Relaxed structures from a DFT study of one H2 molecule in organosilicate glass (SiCOH) with two methyl groups to three Si (modelled as Si27C18O45H54)

They can include metastable forms, forms that only their symmetry keeps from distorting, and reference structures, such as a clean host or a free molecule. Many lattices were held, and may come from another functional. Learned potentials proposed many of the starting structures, and made any amorphous part.

A cell of the film with one added H2 (18 C, 56 H, 45 O and 27 Si atoms), relaxed in r2SCAN+rVV10:
146
Lattice="12.0639 -0.3809 0.3076 -0.384 12.4813 -0.1706 0.303 -0.1637 11.7878" pbc="T T T"
Si 1.296 8.97 -0.053
O 10.944 5.716 0.223
O 5.468 1.696 0.314
Si 3.959 2.286 0.339
H 10.914 2.524 0.323
H 6.672 10.737 0.34
H 4.943 11.121 0.253
Si 6.733 0.686 0.363
C 11.887 3.018 0.386
H 0.492 2.737 0.642
Si 7.493 5.11 0.697
O 8.882 9.001 0.651
C 5.903 11.447 0.665
O 11.633 11.846 0.678
O 2.933 1.137 0.867
O 2.265 8.07 0.889
O 0.246 9.74 0.935
O 1.217 5.646 1.038
O 8.4 3.851 1.219
Si 11.776 4.678 1.172
O 8.098 6.524 1.173
O 6.045 4.941 1.393
O 7.804 1.244 1.453
O 3.882 3.457 1.463
O 3.731 6.078 1.643
Si 0.053 11.224 1.551
Si 2.244 6.686 1.714
Si 8.559 7.93 1.841
H 5.844 11.362 1.755
Si 4.595 4.777 2.039
O 1.477 11.732 2.138
Si 8.331 2.556 2.193
Si 2.6 0.698 2.406
H 10.889 7.402 2.37
O 11.084 4.629 2.647
O 7.304 8.59 2.667
O 9.834 2.308 2.777
C 9.997 7.666 2.941
O 11.022 10.842 3.035
H 4.865 1.35 3.134
O 1.556 1.769 3.06
H 4.226 12.084 3.155
O 1.82 6.929 3.252
C 4.136 0.584 3.422
O 7.379 2.859 3.481
H 10.224 8.58 3.491
Si 10.558 3.486 3.659
O 4.692 4.638 3.657
H 9.809 6.864 3.661
O 5.736 6.989 4.05
Si 6.642 8.333 4.112
H 8.93 0.075 4.15
H 8.286 10.827 4.226
Si 0.692 1.987 4.425
O 3.02 8.993 4.42
H 3.912 0.747 4.479
O 11.773 2.882 4.509
O 5.636 9.546 4.52
Si 10.64 11.411 4.515
Si 1.874 7.844 4.57
C 8.83 11.7 4.599
O 9.405 4.076 4.656
Si 5.499 5.545 4.73
O 0.43 8.505 4.791
Si 7.852 3.586 4.87
O 11.854 0.289 5.005
O 6.923 4.892 5.101
O 7.815 8.154 5.197
Si 4.25 9.476 5.384
O 11.116 10.322 5.615
H 8.508 11.875 5.631
H 2.454 3.169 5.652
H 2.956 11.524 5.665
C 1.764 2.348 5.878
O 2.279 6.932 5.865
H 4.662 11.829 6.038
O 4.631 5.703 6.086
C 3.847 11.108 6.145
H 2.351 1.476 6.183
H 6.671 1.934 6.198
Si 11.532 8.867 6.181
C 7.631 2.452 6.299
O 10.198 7.954 6.348
H 8.418 1.696 6.366
O 4.412 8.318 6.543
Si 8.603 8.107 6.614
H 1.149 2.651 6.732
Si 3.672 6.862 6.723
H 7.602 3.019 7.234
H 8.346 5.756 7.23
H 3.633 10.986 7.211
O 8.348 9.547 7.329
H 1.199 10.174 7.318
C 0.378 9.461 7.462
C 8.04 6.712 7.664
H 6.95 6.696 7.776
H 0.81 8.518 7.812
H 5.79 11.244 8.136
H 12.028 6.065 8.326
C 3.387 6.485 8.494
H 0.235 0.022 8.563
H 9.091 2.412 8.563
H 3.033 5.457 8.617
H 5.588 9.536 8.556
H 11.801 9.47 8.565
H 10.747 1.805 8.699
H 8.491 6.801 8.656
Si 7.931 10.248 8.724
C 6.11 10.46 8.828
O 8.703 11.69 8.758
H 2.651 7.155 8.948
H 10.939 4.861 9.014
H 0.606 5.164 9.056
H 4.323 6.582 9.056
C 9.816 1.974 9.25
C 11.828 5.468 9.221
H 1.264 12.101 9.383
C 0.681 0.128 9.559
H 0.869 1.192 9.74
H 3.731 1.921 9.734
H 2.124 10.173 9.777
H 5.797 10.754 9.832
Si 9.204 0.42 10.017
H 10.018 2.704 10.04
O 8.435 9.315 9.968
H 4.525 3.462 10.097
H 8.628 4.969 10.176
H 6.975 5.587 10.261
H 7.279 3.838 10.376
C 3.788 2.738 10.461
H 2.815 3.236 10.5
O 10.26 7.466 10.453
H 3.582 9.461 10.478
O 7.736 0.625 10.684
C 7.656 4.829 10.658
Si 11.549 6.503 10.718
O 0.773 7.82 10.739
C 2.63 9.946 10.72
O 10.86 10.015 10.725
H 0.521 3.334 10.849
Si 9.686 8.912 10.91
Si 11.237 11.58 11.006
O 10.239 -0.04 11.194
H 2.848 10.888 11.235
H 6.055 8.021 11.274
H 5.533 7.717 11.713

A cell of the film with one added H2 (18 C, 56 H, 45 O and 27 Si atoms), relaxed in r2SCAN+rVV10:
146
Lattice="12.0639 -0.3809 0.3076 -0.384 12.4813 -0.1706 0.303 -0.1637 11.7878" pbc="T T T"
Si 1.218 8.85 0.003
C 5.672 11.494 0.088
Si 3.949 2.369 0.184
O 10.787 5.651 0.249
C 11.663 2.937 0.3
H 6.538 10.853 0.288
H 0.212 2.6 0.551
O 2.989 1.168 0.719
Si 7.392 5.208 0.732
O 8.853 9.046 0.728
O 11.424 11.811 0.783
O 0.204 9.729 0.929
O 2.082 7.898 0.994
H 5.036 11.47 0.978
O 8.195 3.835 1.119
O 0.997 5.482 1.128
O 7.45 1.269 1.173
Si 11.556 4.55 1.176
O 8.188 6.535 1.165
O 4.267 3.276 1.498
O 3.536 5.808 1.54
O 6.038 5.219 1.613
Si 0.036 11.205 1.571
Si 2.092 6.479 1.751
Si 8.6 7.925 1.891
Si 8.059 2.485 2.007
O 1.508 11.753 1.963
Si 4.595 4.734 2.094
Si 2.638 0.712 2.248
H 10.943 7.389 2.322
O 9.546 2.118 2.567
O 10.827 4.416 2.633
O 7.342 8.498 2.77
H 6.882 11.935 2.832
O 1.604 1.814 2.872
C 10.077 7.644 2.936
H 4.234 12.054 3.006
H 4.859 1.333 3.142
O 11.176 10.789 3.197
C 4.126 0.539 3.317
O 7.128 2.75 3.32
O 1.817 6.684 3.328
H 6.647 11.371 3.257
Si 10.32 3.18 3.547
H 10.335 8.537 3.507
H 9.909 6.82 3.635
O 4.561 4.662 3.718
O 5.816 6.898 4.207
Si 6.751 8.218 4.24
Si 0.809 1.989 4.286
O 11.537 2.481 4.305
H 9.355 0.251 4.421
H 3.825 0.598 4.368
O 3.235 8.698 4.358
Si 1.985 7.675 4.579
O 9.217 3.66 4.651
O 5.777 9.43 4.729
Si 10.982 11.396 4.7
O 0.365 0.511 4.807
Si 7.623 3.293 4.788
Si 5.467 5.449 4.812
O 0.635 8.514 4.776
H 8.557 11.123 4.863
C 9.259 11.957 4.965
H 2.225 3.788 5.146
O 6.838 4.669 5.121
O 7.978 8.021 5.259
Si 4.306 9.315 5.434
C 1.835 2.846 5.547
H 2.786 11.231 5.614
O 11.327 10.248 5.782
H 4.47 11.747 5.807
H 2.687 2.235 5.861
O 2.294 6.797 5.92
H 7.755 1.141 6.026
H 6.132 1.844 5.998
C 7.199 2.079 6.099
C 3.751 10.962 6.057
H 9.554 -0.137 6.157
O 4.645 5.606 6.196
Si 11.727 8.749 6.23
O 10.421 7.782 6.275
H 1.237 3.078 6.435
Si 8.84 7.889 6.626
O 4.382 8.218 6.662
Si 3.662 6.752 6.821
H 7.344 2.504 7.097
H 8.654 5.501 7.106
H 3.638 10.945 7.145
H 6.166 10.754 7.315
O 8.659 9.278 7.441
H 1.339 9.958 7.481
C 8.322 6.422 7.596
C 0.517 9.236 7.55
H 7.234 6.367 7.712
H 0.937 8.278 7.866
H 9.383 2.085 8.01
H 11.814 6.049 8.354
C 6.262 10.44 8.361
H 5.654 9.54 8.493
H 0.103 12.321 8.505
H 11.006 1.663 8.57
C 3.321 6.363 8.577
H 8.773 6.474 8.591
H 11.903 9.203 8.644
O 8.853 11.568 8.644
H 2.917 5.351 8.671
Si 8.049 10.146 8.652
C 9.976 1.84 8.896
H 2.604 7.059 9.023
H 5.857 11.243 8.98
H 10.79 4.808 9.068
H 0.467 5.164 9.057
H 4.246 6.407 9.164
C 11.664 5.442 9.251
H 9.977 2.712 9.558
C 0.803 0.019 9.709
H 1.378 12 9.697
Si 9.305 0.385 9.796
H 0.969 1.094 9.84
H 3.105 2.554 9.826
H 2.197 9.995 9.836
O 8.329 9.353 10.057
H 4.208 3.884 10.206
H 8.305 4.955 10.157
O 7.812 0.69 10.355
H 6.78 4.116 10.449
H 6.828 5.897 10.379
O 10.142 7.461 10.514
C 3.474 3.194 10.634
H 3.574 9.149 10.556
C 7.365 5.004 10.714
O 10.789 10.003 10.728
H 0.355 3.294 10.793
Si 11.405 6.459 10.763
O 0.652 7.738 10.796
C 2.666 9.718 10.785
H 2.643 3.788 11.027
Si 9.602 8.924 10.966
Si 11.198 11.554 11.04
O 10.252 0.005 11.072
H 5.41 10.89 11.052
H 2.964 10.631 11.31
O 5.641 1.573 11.422
Si 6.891 0.57 11.689
H 10.982 2.322 11.947

A cell of the film (18 C, 54 H, 45 O and 27 Si atoms), relaxed in r2SCAN+rVV10:
144
Lattice="12.0639 -0.3809 0.3076 -0.384 12.4813 -0.1706 0.303 -0.1637 11.7878" pbc="T T T"
H 4.955 11.09 0.238
Si 6.747 0.651 0.315
O 5.477 1.654 0.268
Si 3.965 2.236 0.289
H 10.913 2.491 0.277
C 11.888 2.979 0.348
H 6.686 10.699 0.296
H 0.486 2.694 0.605
Si 7.498 5.069 0.647
O 8.866 8.972 0.592
C 5.924 11.413 0.631
O 11.637 11.807 0.622
O 2.944 1.084 0.818
O 2.258 8.034 0.866
O 0.234 9.7 0.892
O 1.226 5.603 0.994
Si 11.783 4.638 1.137
O 8.074 6.5 1.109
O 8.422 3.829 1.185
O 6.05 4.879 1.339
O 7.823 1.219 1.396
O 3.88 3.411 1.408
Si 0.047 11.188 1.501
O 3.741 6.034 1.588
Si 2.254 6.641 1.674
H 5.885 11.334 1.722
Si 8.538 7.903 1.782
Si 4.597 4.729 1.984
Si 8.347 2.525 2.147
O 1.472 11.69 2.091
H 10.865 7.369 2.316
Si 2.604 0.651 2.358
O 11.101 4.591 2.618
O 7.279 8.562 2.606
O 9.848 2.272 2.733
C 9.972 7.635 2.886
O 1.566 1.73 3.007
O 11.012 10.818 2.981
H 4.861 1.305 3.105
H 4.234 12.033 3.089
O 1.84 6.868 3.217
C 4.137 0.528 3.375
O 7.392 2.82 3.435
H 10.2 8.548 3.438
Si 10.57 3.445 3.623
O 4.695 4.59 3.602
H 9.781 6.833 3.604
O 5.713 6.954 3.986
Si 6.618 8.3 4.05
H 8.948 0.054 4.132
H 8.291 10.811 4.238
H 3.909 0.666 4.435
Si 0.713 1.946 4.38
O 2.99 8.954 4.398
O 11.782 2.833 4.474
Si 1.865 7.782 4.536
O 5.608 9.509 4.464
Si 10.657 11.375 4.473
O 9.416 4.033 4.621
C 8.852 11.684 4.587
Si 5.499 5.508 4.668
Si 7.856 3.558 4.821
O 0.407 8.415 4.75
O 11.892 0.238 4.971
O 6.936 4.875 5.026
O 7.791 8.118 5.135
Si 4.233 9.433 5.345
H 2.497 3.129 5.572
O 11.135 10.266 5.552
H 2.952 11.486 5.646
H 8.554 11.875 5.623
C 1.8 2.321 5.819
O 2.28 6.874 5.831
O 4.64 5.658 6.031
H 4.661 11.777 6.018
H 2.381 1.448 6.134
Si 11.521 8.807 6.129
C 3.841 11.061 6.12
H 6.636 1.943 6.156
H 8.377 1.671 6.337
C 7.606 2.442 6.259
O 10.17 7.92 6.296
O 4.412 8.269 6.497
Si 8.574 8.076 6.554
H 1.196 2.645 6.673
Si 3.679 6.81 6.679
H 7.583 3.018 7.189
H 8.311 5.726 7.173
H 3.629 10.932 7.186
O 8.313 9.52 7.262
H 1.193 10.104 7.263
C 0.365 9.401 7.411
C 8.012 6.684 7.609
H 6.923 6.673 7.73
H 0.787 8.458 7.77
H 5.788 11.256 8.146
H 12.049 6.011 8.299
C 3.402 6.426 8.449
H 0.246 -0.032 8.505
H 9.081 2.379 8.516
H 11.79 9.424 8.509
H 5.574 9.533 8.493
H 10.736 1.761 8.618
H 3.042 5.399 8.568
H 8.471 6.771 8.598
Si 7.925 10.212 8.67
O 8.707 11.649 8.704
C 6.107 10.439 8.8
H 2.671 7.098 8.908
H 10.942 4.819 8.98
H 0.605 5.107 9.037
H 4.341 6.514 9.008
C 9.816 1.934 9.187
C 11.834 5.419 9.193
H 1.274 12.062 9.334
C 0.687 0.083 9.502
H 0.869 1.149 9.677
H 3.732 1.854 9.688
H 2.118 10.139 9.751
H 5.805 10.692 9.819
O 8.446 9.266 9.895
Si 9.209 0.381 9.96
H 10.037 2.661 9.976
H 4.529 3.397 10.035
H 8.639 4.917 10.128
H 6.985 5.534 10.206
H 7.289 3.786 10.329
C 3.792 2.677 10.408
H 2.819 3.176 10.445
O 10.265 7.423 10.416
H 3.577 9.417 10.438
O 7.743 0.585 10.632
C 7.666 4.777 10.608
Si 11.554 6.461 10.685
O 0.78 7.776 10.702
C 2.629 9.905 10.689
O 10.86 9.975 10.673
H 0.528 3.297 10.813
Si 9.686 8.872 10.854
Si 11.242 11.539 10.95
O 10.247 -0.076 11.135
H 2.855 10.844 11.207
Si 1.597 8.765 11.703
O 11.25 5.516 11.982
